Relaxed structures: Fm-3m SrSe(100) on P-3m1 HfS2(0001)

3 cells of SrSe(100) on 5 of HfS2(0001), with [001] along [1-100]; the film is strained by +0.6% and −3.2% in the plane and +0.6% along its normal. The learned potential PET-MAD placed the film on the substrate, for up to three pairs of terminations. DFT then relaxed up to 6 Å on each side of the interface, with the rest of the substrate held and the rest of the film rigid, and the same atoms of each slab alone.

The strained slab of Fm-3m SrSe(100) alone (18 Se and 18 Sr atoms), relaxed in r2SCAN+rVV10:
36
Lattice="0 6.287 0 -9.0746 -3.1435 0 0 0 28.8" pbc="T T F"
Se -3.209 0.634 6.549
Se -6.233 3.778 6.549
Se -0.184 3.776 6.548
Sr -6.234 0.631 6.633
Sr -0.183 0.632 6.631
Sr -3.209 3.777 6.632
Se -6.234 0.632 9.707
Sr -3.209 0.632 9.68
Se -0.184 0.631 9.706
Sr -6.235 3.777 9.678
Se -3.21 3.775 9.707
Sr -0.184 3.773 9.679
Sr -6.235 0.628 12.826
Se -3.21 0.628 12.826
Sr -0.185 0.628 12.826
Se -6.235 3.771 12.826
Sr -3.21 3.771 12.826
Se -0.185 3.771 12.826
Se -6.235 0.628 15.972
Sr -3.21 0.628 15.972
Se -0.185 0.628 15.972
Sr -6.235 3.771 15.972
Se -3.21 3.771 15.972
Sr -0.185 3.771 15.972
Sr -6.231 0.633 19.118
Se -3.207 0.631 19.092
Sr -0.182 0.633 19.118
Se -6.232 3.775 19.092
Sr -3.207 3.777 19.118
Se -0.182 3.775 19.092
Sr -3.208 0.633 22.167
Sr -6.233 3.776 22.167
Sr -0.183 3.776 22.167
Se -6.232 0.633 22.252
Se -0.183 0.633 22.252
Se -3.208 3.777 22.252
